Relaxed structures: Fm-3m TaN(100) on I4/mcm Zr2Si(001)

9 cells of TaN(100) on 2 of Zr2Si(001), with [01-1] along [110]; the film is strained by +0.5% and +0.5% in the plane and +0.1% along its normal. The learned potential PET-MAD placed the film on the substrate, for up to three pairs of terminations. DFT then relaxed up to 6 Å on each side of the interface, with the rest of the substrate held and the rest of the film rigid, and the same atoms of each slab alone.

The interface (54 N, 20 Si, 54 Ta and 40 Zr atoms), relaxed in r2SCAN+rVV10:
168
Lattice="6.6193 6.6193 0 -6.6193 6.6193 0 0 0 38.4" pbc="T T F"
Si 0 0.002 6.546
Si -3.312 3.312 6.544
Si 3.307 3.312 6.544
Si 0 6.621 6.546
Zr 1.095 2.215 7.643
Zr -1.098 4.407 7.643
Zr -4.404 5.524 7.647
Zr 2.215 5.524 7.647
Zr -2.214 7.715 7.643
Zr 4.406 7.715 7.643
Zr 1.095 8.834 7.643
Zr -1.098 11.027 7.643
Si -0.001 0.002 8.991
Si -3.309 3.31 8.992
Si 3.31 3.31 8.992
Si -0.001 6.621 8.991
Zr -1.039 2.27 10.273
Zr 1.04 4.349 10.271
Zr -2.271 5.581 10.273
Zr 4.348 5.581 10.273
Zr -4.35 7.659 10.274
Zr 2.269 7.659 10.274
Zr -1.039 8.889 10.273
Zr 1.04 10.968 10.271
Si 0 0 11.613
Si -3.31 3.31 11.613
Si 3.31 3.31 11.613
Si 0 6.619 11.613
Zr 1.041 2.268 12.934
Zr -1.041 4.351 12.934
Zr -4.351 5.578 12.934
Zr 2.268 5.578 12.934
Zr -2.268 7.66 12.934
Zr 4.351 7.661 12.934
Zr 1.041 8.888 12.934
Zr -1.041 10.97 12.934
Si 0 -0.001 14.243
Si 3.308 3.31 14.243
Si -0.001 6.62 14.244
Si -3.309 3.31 14.264
Zr -1.023 2.299 15.539
Zr -2.301 5.597 15.538
Zr 2.301 7.644 15.541
Zr 1.024 10.935 15.539
Zr 1.049 4.377 15.57
Zr 4.379 5.566 15.574
Zr -4.378 7.671 15.569
Zr -1.055 8.86 15.572
Si -3.304 3.313 16.914
Si 3.305 3.307 16.861
Si -6.618 6.619 16.871
Si -0.003 6.624 16.876
Zr 1.049 2.569 18.275
Zr -1.224 4.657 18.277
Zr -4.658 5.385 18.275
Zr 2.55 5.564 18.258
Zr -2.591 7.672 18.284
Zr 4.646 7.843 18.268
Zr 1.237 8.601 18.265
Zr -1.057 10.665 18.268
N 1.092 3.033 20.491
N -1.05 5.412 20.519
N 3.027 5.514 20.462
N -5.428 5.569 20.512
N 5.411 7.649 20.508
N -3.056 7.7 20.491
N 1.035 7.826 20.502
N -1.089 10.185 20.475
Ta 0.964 5.128 20.698
Ta 5.12 5.636 20.697
Ta -5.153 7.581 20.697
Ta -0.983 8.081 20.704
Ta -3.306 9.925 20.674
Ta -1.153 3.068 20.765
Ta -3.084 5.46 20.774
Ta 3.075 7.744 20.764
Ta 1.127 10.158 20.765
N 3.302 9.914 20.902
Ta 1.002 3.288 22.725
Ta 3.261 5.538 22.715
Ta -3.346 7.644 22.725
Ta 1.072 7.668 22.741
Ta 5.467 7.725 22.75
Ta -1.109 9.91 22.722
Ta 1.03 12.107 22.747
Ta -1.152 5.483 22.752
N 1.037 1.085 22.95
N 3.269 3.284 22.893
N -1.201 3.341 23.035
N -3.396 5.47 23.042
N 1.063 5.531 22.955
N -1.136 7.66 22.954
N 3.316 7.742 23.037
N 1.051 9.861 23.045
Ta 3.177 9.92 22.974
N -1.11 12.124 22.958
N 1.135 3.308 24.936
N -5.491 5.516 24.95
N 3.342 5.495 24.929
N -3.283 7.737 24.938
N -1.09 9.923 24.938
N -1.063 1.093 24.954
N -1.077 5.511 24.968
N 1.134 7.718 24.95
N -3.281 3.309 25.104
Ta -1.046 3.297 25.276
Ta 1.144 5.522 25.261
Ta -3.27 5.564 25.274
Ta -5.471 7.723 25.258
Ta -1.055 7.733 25.252
Ta 3.357 7.697 25.271
Ta -3.269 9.934 25.253
Ta 1.127 9.935 25.269
Ta -1.063 12.146 25.26
Ta 0.76 3.203 27.234
Ta -1.446 5.41 27.234
Ta 2.966 5.41 27.234
Ta -3.653 7.616 27.234
Ta 0.76 7.616 27.234
Ta 5.173 7.616 27.234
Ta -1.446 9.823 27.234
Ta 2.966 9.823 27.234
Ta 0.76 12.029 27.234
N 0.751 0.992 27.426
N -1.456 3.198 27.426
N 2.957 3.198 27.426
N -3.662 5.405 27.426
N 0.751 5.405 27.426
N 5.164 5.405 27.426
N -1.456 7.611 27.426
N 2.957 7.611 27.426
N 0.751 9.817 27.426
N 0.827 3.258 29.433
N -1.38 5.464 29.433
N 3.033 5.464 29.433
N -3.586 7.671 29.433
N 0.827 7.671 29.433
N 5.24 7.671 29.433
N -1.38 9.877 29.433
N 3.033 9.877 29.433
N 0.827 12.084 29.433
Ta 0.827 1.05 29.678
Ta -1.379 3.256 29.678
Ta 3.034 3.256 29.678
Ta -3.585 5.463 29.678
Ta 0.827 5.463 29.678
Ta 5.24 5.463 29.678
Ta -1.379 7.669 29.678
Ta 3.034 7.669 29.678
Ta 0.827 9.876 29.678
Ta 0.754 3.205 31.6
Ta -1.453 5.411 31.6
Ta 2.96 5.411 31.6
Ta -3.659 7.618 31.6
Ta 0.754 7.618 31.6
Ta 5.167 7.618 31.6
Ta -1.453 9.824 31.6
Ta 2.96 9.824 31.6
Ta 0.754 12.031 31.6
N 0.755 1.001 31.955
N -1.451 3.207 31.955
N 2.962 3.207 31.955
N -3.658 5.414 31.955
N 0.755 5.414 31.955
N 5.168 5.414 31.955
N -1.451 7.62 31.955
N 2.962 7.62 31.955
N 0.755 9.827 31.955

The strained slab of Fm-3m TaN(100) alone (54 N and 54 Ta atoms), relaxed in r2SCAN+rVV10:
108
Lattice="6.6193 6.6193 0 -6.6193 6.6193 0 0 0 25.6" pbc="T T F"
N -0.889 1.175 7.023
N -3.094 3.384 7.018
N 1.317 3.378 7.02
N -5.305 5.586 7.02
N -0.887 5.586 7.022
N 3.526 5.589 7.017
N -3.092 7.794 7.017
N 1.315 7.792 7.02
N -0.889 10 7.022
Ta -0.884 3.377 7.41
Ta -3.093 5.589 7.412
Ta 1.334 5.587 7.411
Ta -5.286 7.794 7.411
Ta -0.883 7.787 7.409
Ta 3.524 7.8 7.412
Ta -3.091 10 7.412
Ta 1.328 10.004 7.411
Ta -0.888 12.206 7.41
Ta -0.946 1.154 9.335
Ta -3.154 3.352 9.335
Ta 1.251 3.357 9.336
Ta -5.365 5.562 9.336
Ta -0.946 5.569 9.335
Ta 3.466 5.559 9.335
Ta -3.156 7.768 9.334
Ta 1.253 7.768 9.336
Ta -0.944 9.98 9.335
N -0.952 3.36 9.559
N -3.156 5.56 9.559
N 1.259 5.562 9.56
N -5.361 7.769 9.559
N -0.952 7.773 9.558
N 3.463 7.765 9.559
N -3.156 9.973 9.558
N 1.26 9.974 9.56
N -0.951 12.185 9.559
N -0.865 1.17 11.538
N -3.074 3.381 11.535
N 1.339 3.383 11.537
N -5.28 5.589 11.537
N -0.866 5.582 11.537
N 3.545 5.588 11.535
N -3.074 7.794 11.535
N 1.339 7.796 11.537
N -0.866 9.995 11.537
Ta -0.854 3.384 11.866
Ta -3.059 5.598 11.864
Ta 1.357 5.597 11.865
Ta -5.263 7.804 11.865
Ta -0.854 7.796 11.865
Ta 3.56 7.804 11.864
Ta -3.059 10.01 11.864
Ta 1.356 10.01 11.865
Ta -0.854 12.209 11.865
Ta 0.972 3.265 13.819
Ta -1.234 5.472 13.819
Ta 3.179 5.472 13.819
Ta -3.441 7.678 13.819
Ta 0.972 7.678 13.819
Ta 5.385 7.678 13.819
Ta -1.234 9.884 13.819
Ta 3.179 9.884 13.819
Ta 0.972 12.091 13.819
N 0.963 1.054 14.012
N -1.243 3.26 14.012
N 3.169 3.26 14.012
N -3.45 5.466 14.012
N 0.963 5.466 14.012
N 5.376 5.466 14.012
N -1.243 7.673 14.012
N 3.169 7.673 14.012
N 0.963 9.879 14.012
N 1.039 3.32 16.019
N -1.167 5.526 16.019
N 3.245 5.526 16.019
N -3.374 7.733 16.019
N 1.039 7.733 16.019
N 5.452 7.733 16.019
N -1.167 9.939 16.019
N 3.245 9.939 16.019
N 1.039 12.146 16.019
Ta 1.04 1.112 16.264
Ta -1.167 3.318 16.264
Ta 3.246 3.318 16.264
Ta -3.373 5.525 16.264
Ta 1.04 5.525 16.264
Ta 5.452 5.525 16.264
Ta -1.167 7.731 16.264
Ta 3.246 7.731 16.264
Ta 1.04 9.938 16.264
Ta 0.966 3.267 18.185
Ta -1.241 5.473 18.185
Ta 3.172 5.473 18.185
Ta -3.447 7.68 18.185
Ta 0.966 7.68 18.185
Ta 5.379 7.68 18.185
Ta -1.241 9.886 18.185
Ta 3.172 9.886 18.185
Ta 0.966 12.092 18.185
N 0.968 1.063 18.541
N -1.239 3.269 18.541
N 3.174 3.269 18.541
N -3.445 5.476 18.541
N 0.968 5.476 18.541
N 5.38 5.476 18.541
N -1.239 7.682 18.541
N 3.174 7.682 18.541
N 0.967 9.888 18.541

The interface (54 N, 20 Si, 54 Ta and 40 Zr atoms), relaxed in r2SCAN+rVV10:
168
Lattice="6.6193 6.6193 0 -6.6193 6.6193 0 0 0 40.32" pbc="T T F"
Si 0 0.004 7.351
Si 0 6.623 7.351
Zr 1.058 2.231 8.521
Zr -1.068 4.393 8.516
Zr -4.391 5.558 8.52
Zr 2.228 5.558 8.52
Zr -2.226 7.686 8.518
Zr 4.394 7.686 8.518
Zr 1.058 8.851 8.521
Zr -1.068 11.012 8.516
Si -0.001 0.002 9.803
Si -3.309 3.311 9.758
Si 3.31 3.311 9.758
Si -0.001 6.621 9.803
Zr -1.046 2.265 11.073
Zr 1.048 4.356 11.069
Zr -2.265 5.575 11.072
Zr 4.354 5.575 11.072
Zr -4.355 7.668 11.073
Zr 2.264 7.668 11.073
Zr -1.046 8.884 11.073
Zr 1.048 10.975 11.069
Si 0 -0.001 12.438
Si -3.309 3.31 12.394
Si 3.311 3.31 12.394
Si 0 6.619 12.438
Zr 1.041 2.268 13.734
Zr -1.041 4.351 13.734
Zr -4.351 5.578 13.734
Zr 2.268 5.578 13.734
Zr -2.268 7.66 13.734
Zr 4.351 7.661 13.734
Zr 1.041 8.888 13.734
Zr -1.041 10.97 13.734
Si 0.006 0.013 15.004
Si -0.011 6.606 15.028
Si -3.297 9.921 15.048
Si 3.289 9.942 15.051
Zr -1.065 2.305 16.34
Zr 1.058 4.333 16.344
Zr 4.365 5.558 16.343
Zr 2.255 7.651 16.346
Zr -2.292 5.576 16.355
Zr -4.325 7.674 16.362
Zr -1.012 8.881 16.353
Zr 1.025 10.975 16.37
Si 0.002 0.031 17.529
Si -0.018 6.575 17.639
Si -3.226 9.927 17.659
Si 3.218 9.98 17.669
Zr 4.245 7.71 18.833
Zr 1.055 2.368 19.04
Zr 2.262 5.367 19.051
Zr -4.38 5.66 19.125
Zr 1.228 8.661 19.148
Zr -1.313 4.331 19.156
Zr -2.191 7.873 19.193
Zr -0.877 10.944 19.153
Si -0.114 0.207 19.809
Si 0.021 6.449 20.072
Ta 2.882 10.218 21.244
N -1.745 3.925 21.409
Ta 2.622 6.774 21.434
Ta -4.425 7.727 21.44
N -2.528 8.376 21.439
Ta -1.42 1.7 21.541
N 0.673 2.375 21.476
N 2.325 4.604 21.533
N -4.312 5.58 21.463
N 1.697 8.631 21.467
N -0.242 10.497 21.561
Ta 0.327 4.311 21.655
Ta -2.128 6.095 21.701
Ta -0.377 8.496 21.694
Ta -2.41 10.613 21.717
N 4.576 6.207 21.958
N 0.116 6.421 21.973
Ta 0.132 12.405 21.974
Ta 2.411 8.497 23.551
Ta 0.21 1.769 23.662
Ta -2.164 3.916 23.662
Ta 2.311 3.996 23.748
Ta -4.382 6.111 23.715
Ta -2.242 8.414 23.702
N 0.056 4.03 23.915
N -2.096 6.192 23.93
Ta 0.066 10.512 23.888
Ta 0.197 6.241 24.021
N 2.309 6.26 23.989
Ta 4.418 6.272 23.985
N 0.121 8.408 23.958
N 4.569 8.413 23.968
N -4.327 8.459 23.987
N -2.081 10.66 24.014
N 2.25 10.622 24.067
N 0.053 12.856 24.086
N 0.112 1.862 25.929
N -2.082 4.071 25.89
N 2.313 4.097 25.928
N -4.296 6.282 25.934
N -2.09 8.464 25.926
N 2.322 8.476 25.888
N 0.115 10.698 26.004
N 0.095 6.26 26.114
N 4.535 6.263 26.113
Ta 0.12 4.044 26.207
Ta -2.143 6.283 26.233
Ta -4.301 8.509 26.236
Ta 0.126 8.509 26.234
Ta 4.541 8.514 26.238
Ta 2.36 10.662 26.24
Ta 2.335 6.322 26.253
Ta -2.107 10.661 26.254
Ta 0.171 12.909 26.263
Ta 0.014 1.5 28.225
Ta -2.193 3.706 28.225
Ta 2.22 3.706 28.225
Ta -4.399 5.912 28.225
Ta 0.014 5.912 28.225
Ta 4.427 5.912 28.225
Ta -2.193 8.119 28.225
Ta 2.22 8.119 28.225
Ta 0.014 10.325 28.225
N 0.005 3.701 28.417
N -2.202 5.907 28.417
N 2.211 5.907 28.417
N -4.408 8.114 28.417
N 0.005 8.114 28.417
N 4.418 8.114 28.417
N -2.202 10.32 28.417
N 2.211 10.32 28.417
N 0.005 12.526 28.417
N 0.081 1.554 30.425
N -2.126 3.761 30.425
N 2.287 3.761 30.425
N -4.332 5.967 30.425
N 0.081 5.967 30.425
N 4.494 5.967 30.425
N -2.126 8.173 30.425
N 2.287 8.173 30.425
N 0.081 10.38 30.425
Ta 0.081 3.759 30.67
Ta -2.125 5.965 30.67
Ta 2.288 5.965 30.67
Ta -4.332 8.172 30.67
Ta 0.081 8.172 30.67
Ta 4.494 8.172 30.67
Ta -2.125 10.378 30.67
Ta 2.288 10.378 30.67
Ta 0.081 12.585 30.67
Ta 0.008 1.501 32.591
Ta -2.199 3.708 32.591
Ta 2.214 3.708 32.591
Ta -4.405 5.914 32.591
Ta 0.007 5.914 32.591
Ta 4.42 5.914 32.591
Ta -2.199 8.12 32.591
Ta 2.214 8.12 32.591
Ta 0.008 10.327 32.591
N 0.009 3.71 32.946
N -2.197 5.916 32.946
N 2.216 5.916 32.946
N -4.404 8.123 32.946
N 0.009 8.123 32.946
N 4.422 8.123 32.946
N -2.197 10.329 32.946
N 2.216 10.329 32.946
N 0.009 12.536 32.946

The interface (54 N, 20 Si, 54 Ta and 40 Zr atoms), relaxed in r2SCAN+rVV10:
168
Lattice="6.6193 6.6193 0 -6.6193 6.6193 0 0 0 38.4" pbc="T T F"
Zr -1.043 2.27 6.867
Zr 1.043 4.351 6.866
Zr -2.27 5.579 6.869
Zr 4.349 5.579 6.869
Zr -4.357 7.665 6.868
Zr 2.263 7.665 6.868
Zr -1.043 8.889 6.867
Zr 1.043 10.971 6.866
Si 0.001 0 8.089
Si -3.31 3.311 8.088
Si 3.309 3.311 8.088
Si 0.001 6.619 8.089
Zr 1.056 2.255 9.371
Zr -1.056 4.367 9.373
Zr -4.364 5.563 9.372
Zr 2.255 5.563 9.372
Zr -2.254 7.677 9.37
Zr 4.365 7.677 9.37
Zr 1.056 8.874 9.371
Zr -1.056 10.986 9.373
Si 0.001 0 10.713
Si -3.308 3.309 10.713
Si 0.001 6.619 10.713
Si -3.308 9.928 10.713
Zr -1.041 2.268 12.045
Zr 1.041 4.351 12.045
Zr -2.268 5.578 12.045
Zr 4.351 5.578 12.045
Zr -4.351 7.66 12.045
Zr 2.268 7.66 12.045
Zr -1.041 8.888 12.045
Zr 1.041 10.97 12.045
Si 0 0 13.366
Si -3.31 3.31 13.366
Si 3.31 3.31 13.366
Si 0 6.619 13.366
Zr -4.362 5.567 14.621
Zr -2.263 7.665 14.62
Zr 1.02 2.29 14.671
Zr -1.02 4.33 14.672
Zr 2.287 5.595 14.737
Zr 4.336 7.647 14.74
Zr 1.062 8.864 14.677
Zr -1.064 10.99 14.675
Si 3.288 3.373 16.001
Si 0.063 6.596 15.999
Si 6.563 6.634 15.998
Si 3.324 9.874 15.999
Zr -2.24 5.557 17.131
Zr -4.371 7.689 17.126
Zr -1.095 8.836 17.13
Zr 1.06 10.989 17.144
Zr 4.381 5.556 17.517
Zr 2.25 7.685 17.509
Zr -1.109 2.205 17.828
Zr 1.14 4.444 17.851
Si -3.429 3.642 18.467
Si -6.287 6.505 18.46
Si -0.336 6.744 18.495
Si -3.189 9.577 18.508
N 3.322 6.62 19.357
Ta -3.265 6.664 19.766
Ta 1.207 2.109 19.951
Ta -1.195 4.543 19.951
Ta -1.002 8.931 20.045
N -1.037 2.295 20.058
N 1.085 4.387 20.115
Ta 1.084 11.019 20.087
Ta 3.327 4.636 20.45
Ta 3.351 8.646 20.442
N -3.345 4.494 20.528
N -5.437 6.588 20.537
Ta 1.321 6.633 20.454
N -1.098 6.739 20.52
Ta 5.362 6.671 20.454
N -3.21 8.843 20.515
N 1.087 8.903 20.592
N -1.029 11.017 20.602
Ta -1.096 2.187 22.286
N 1.086 2.285 22.302
N -1.04 4.398 22.304
Ta 1.147 4.489 22.337
Ta 3.322 6.631 22.493
N 1.207 11.129 22.547
N 3.391 4.391 22.626
N 5.55 6.602 22.648
N -3.297 6.66 22.569
N 1.085 6.708 22.642
N -1.137 8.797 22.599
N 3.312 8.894 22.632
Ta -3.19 4.51 22.661
Ta -1.137 6.55 22.663
Ta -5.505 6.731 22.671
Ta -3.394 8.805 22.662
Ta 1.045 8.939 22.665
Ta -0.991 10.982 22.682
N -1.01 2.382 24.509
N 0.952 4.305 24.569
Ta 1.14 2.141 24.72
N -3.472 4.386 24.746
Ta -1.171 4.528 24.748
N 3.481 6.678 24.66
N -0.923 6.803 24.741
Ta 3.14 4.502 24.8
N -5.358 6.472 24.771
Ta 1.262 6.472 24.834
Ta -3.147 6.585 24.806
Ta 5.664 6.819 24.839
N 1.278 8.69 24.764
N -3.195 8.847 24.753
Ta -0.951 8.995 24.826
Ta 0.962 10.915 24.767
N -1.268 11.238 24.782
Ta 3.495 8.834 24.866
Ta -1.192 2.187 26.84
Ta -3.399 4.393 26.84
Ta 1.014 4.393 26.84
Ta -5.605 6.6 26.84
Ta -1.193 6.6 26.84
Ta 3.22 6.6 26.84
Ta -3.399 8.806 26.84
Ta 1.014 8.806 26.84
Ta -1.193 11.013 26.84
N 1.005 2.182 27.032
N -1.202 4.388 27.032
N 3.211 4.388 27.032
N -3.408 6.595 27.032
N 1.005 6.595 27.032
N 5.418 6.595 27.032
N -1.201 8.801 27.032
N 3.211 8.801 27.032
N 1.005 11.008 27.032
N -1.126 2.242 29.039
N -3.332 4.448 29.039
N 1.081 4.448 29.039
N -5.538 6.654 29.039
N -1.126 6.654 29.039
N 3.287 6.654 29.039
N -3.332 8.861 29.039
N 1.081 8.861 29.039
N -1.126 11.067 29.039
Ta 1.082 2.24 29.285
Ta -1.125 4.447 29.285
Ta 3.288 4.447 29.285
Ta -3.331 6.653 29.285
Ta 1.082 6.653 29.285
Ta 5.494 6.653 29.285
Ta -1.125 8.859 29.285
Ta 3.288 8.859 29.285
Ta 1.081 11.066 29.285
Ta -1.199 2.189 31.206
Ta -3.405 4.395 31.206
Ta 1.008 4.395 31.206
Ta -5.612 6.601 31.206
Ta -1.199 6.601 31.206
Ta 3.214 6.601 31.206
Ta -3.405 8.808 31.206
Ta 1.008 8.808 31.206
Ta -1.199 11.014 31.206
N 1.009 2.191 31.561
N -1.197 4.397 31.561
N 3.216 4.397 31.561
N -3.404 6.604 31.561
N 1.009 6.604 31.561
N 5.422 6.604 31.561
N -1.197 8.81 31.561
N 3.216 8.81 31.561
N 1.009 11.017 31.561
